Relaxed surfaces of VC2Ti2Sn2 (P-3m1)

Miller indices refer to the conventional cell with roughly a = 3.1 Å, c = 12.3 Å. A slab's termination, or an adsorbate's site, needn't be the most stable one. Unless it was free, the lattice is the bulk crystal's, which may come from another functional.

A (0001) slab (2 C, 2 Sn, 2 Ti and 1 V atoms), relaxed in r2SCAN:
7
Lattice="3.1262 0 0 -1.5631 2.7073 0 0 0 23.8391" pbc="T T F"
Sn 0 0 7.179
Ti 0 1.805 9.709
C 1.563 0.902 10.735
V 0 0 11.92
C 0 1.805 13.104
Ti 1.563 0.902 14.13
Sn 0 0 16.66

A (01-12) slab (10 C, 10 Sn, 10 Ti and 5 V atoms), relaxed in r2SCAN:
35
Lattice="3.1262 0 0 0 13.2672 0 0 0 26.0644" pbc="T T F"
Sn 0 6.921 7.087
Ti 1.563 9.449 7.573
C 0 10.733 7.907
Sn 0 4.019 8.2
C 0 0.263 8.525
V 1.563 12.106 8.459
Ti 1.563 1.581 8.828
Sn 1.563 7.849 9.848
Ti 0 10.372 10.034
C 1.563 11.751 10.396
V 0 13.21 10.692
C 1.563 1.402 10.907
Sn 1.563 5.159 10.871
Ti 0 2.739 11.218
Ti 1.563 11.535 12.448
Sn 0 9.075 12.549
C 0 12.895 12.787
V 1.563 1.105 13.032
C 0 2.582 13.278
Sn 0 6.402 13.515
Ti 1.563 3.942 13.617
Ti 0 12.738 14.847
C 1.563 0.808 15.158
Sn 1.563 10.318 15.193
V 0 2.267 15.372
C 1.563 3.726 15.669
Ti 0 5.105 16.031
Sn 1.563 7.628 16.217
Ti 1.563 0.629 17.236
C 0 1.947 17.539
V 1.563 3.371 17.605
Sn 0 11.458 17.865
C 0 4.744 18.157
Ti 1.563 6.028 18.491
Sn 0 8.557 18.977

A (01-13) slab (10 C, 10 Sn, 10 Ti and 5 V atoms), relaxed in r2SCAN:
35
Lattice="3.1262 0 0 -1.5631 14.5831 0 0 0 24.2872" pbc="T T F"
Sn 0 3.42 6.905
Sn 1.563 7.736 7.572
Ti 0 10.236 7.665
C 1.563 11.547 7.792
C 1.563 14.37 7.892
Ti 1.563 1.12 7.979
V 0 12.984 8.094
Sn 1.563 5.141 9.06
C 1.563 1.395 10.023
Ti 0 2.771 10.035
Ti 1.563 11.609 9.953
C 0 13.014 10.081
V 1.563 14.488 10.093
Sn 0 9.154 10.192
Sn 0 6.749 11.602
V 1.563 1.508 12.144
C 0 3.005 12.086
Ti 1.563 4.401 12.146
Ti 0 13.198 12.141
C 0 0.01 12.201
Sn 1.563 10.85 12.685
Sn 1.563 8.445 14.095
V 0 3.111 14.194
C 1.563 4.585 14.206
Ti 0 0.245 14.252
C 1.563 1.621 14.265
Ti 0 5.99 14.335
Sn 0 12.458 15.227
V 1.563 4.615 16.193
Ti 1.563 1.895 16.308
C 0 3.228 16.395
C 0 6.052 16.495
Ti 1.563 7.363 16.622
Sn 0 9.863 16.715
Sn 1.563 14.179 17.382

A (10-11) slab (8 C, 8 Sn, 8 Ti and 4 V atoms), relaxed in r2SCAN:
28
Lattice="3.1262 0 0 1.5631 12.4109 0 0 0 27.1206" pbc="T T F"
Ti 1.563 9.661 7.734
Sn 1.563 6.874 8.214
C 3.126 10.516 8.649
Ti 3.126 8.857 10.043
V 1.563 11.184 9.95
Sn 3.126 3.321 10.27
C 3.126 12.236 10.859
Sn 3.126 6.138 11.004
C 1.563 9.659 11.212
Ti 3.126 0.666 11.885
V 3.126 10.618 12.346
Ti 1.563 8.164 12.61
Sn 1.563 2.786 13.099
C 1.563 11.658 13.413
C 3.126 9.03 13.708
Sn 1.563 5.491 14.021
Ti 1.563 0.113 14.51
V 1.563 10.069 14.774
Ti 3.126 7.611 15.235
C 3.126 11.028 15.908
Sn 3.126 2.139 16.117
C 1.563 8.452 16.261
Sn 3.126 4.955 16.851
Ti 1.563 11.83 17.078
V 3.126 9.504 17.17
C 1.563 10.172 18.472
Sn 1.563 1.403 18.906
Ti 3.126 11.026 19.387

A (20-21) slab (16 C, 16 Sn, 16 Ti and 8 V atoms), relaxed in r2SCAN:
56
Lattice="3.1262 0 0 1.5631 24.3747 0 0 0 28.1991" pbc="T T F"
Ti 1.563 9.915 7.674
Sn 1.563 7.211 8.496
C 3.126 10.874 8.48
Ti 1.563 21.913 9.047
Sn 1.563 16.356 9.457
V 1.563 11.696 9.69
Sn 1.563 19.28 9.858
C 3.126 22.819 9.922
Ti 3.126 9.403 10.07
C 3.126 12.859 10.454
Sn 3.126 3.932 10.936
C 1.563 10.337 11.134
V 1.563 23.664 11.128
Sn 3.126 6.818 11.351
Ti 1.563 13.817 11.375
Ti 3.126 21.351 11.506
C 1.563 0.451 11.896
V 3.126 11.43 12.136
Sn 3.126 16.069 12.337
C 1.563 22.314 12.563
Ti 1.563 9.028 12.71
Ti 3.126 1.422 12.808
Sn 3.126 18.881 12.854
C 1.563 12.587 13.064
V 3.126 23.414 13.576
C 3.126 10.026 13.694
Sn 1.563 3.7 13.786
Ti 3.126 13.587 14.038
Ti 1.563 21.02 14.161
Sn 1.563 6.532 14.413
C 3.126 0.207 14.505
V 1.563 11.193 14.623
C 3.126 22.021 15.135
Sn 1.563 15.727 15.345
Ti 3.126 8.811 15.391
Ti 1.563 1.205 15.489
C 3.126 12.294 15.636
Sn 1.563 18.538 15.862
V 1.563 23.178 16.063
C 1.563 9.782 16.303
Ti 1.563 13.257 16.693
Sn 3.126 3.415 16.848
Ti 3.126 20.791 16.824
V 3.126 10.943 17.071
C 3.126 24.27 17.065
Sn 3.126 6.301 17.263
C 1.563 21.748 17.745
Ti 3.126 0.83 18.129
C 1.563 11.788 18.277
Sn 3.126 15.327 18.341
V 3.126 22.911 18.51
Sn 3.126 18.252 18.742
Ti 3.126 12.694 19.152
Sn 1.563 3.022 19.703
C 1.563 23.733 19.719
Ti 1.563 0.318 20.525

A (01-11) slab (8 C, 8 Sn, 8 Ti and 4 V atoms), relaxed in r2SCAN with the first 9 atoms held:
28
Lattice="3.1262 0 0 -1.5631 12.4109 0 0 0 25.5474" pbc="T T F"
V 1.563 0.591 11.268
C 0 1.944 11.89
Sn 0 8.542 12.265
Ti 1.563 3.157 12.544
Ti 1.563 11.025 12.634
Sn 0 5.641 12.913
C 0 12.239 13.288
V 0 1.181 13.91
C 1.563 2.534 14.532
Ti 1.563 10.054 7.567
C 0 11.218 8.067
V 0 0.027 8.905
Sn 1.563 7.864 9.241
C 1.563 1.389 9.274
Ti 0 2.579 9.902
Sn 1.563 5.012 9.964
Ti 0 10.369 10.061
C 1.563 11.646 10.701
Ti 0 3.814 15.133
Sn 1.563 9.164 15.215
Ti 0 11.625 15.314
Sn 1.563 6.284 15.685
C 0 0.404 15.933
V 1.563 1.776 16.326
C 0 3.009 17.136
Ti 1.563 4.221 17.667
Sn 0 9.519 18.105
Sn 0 6.571 18.496
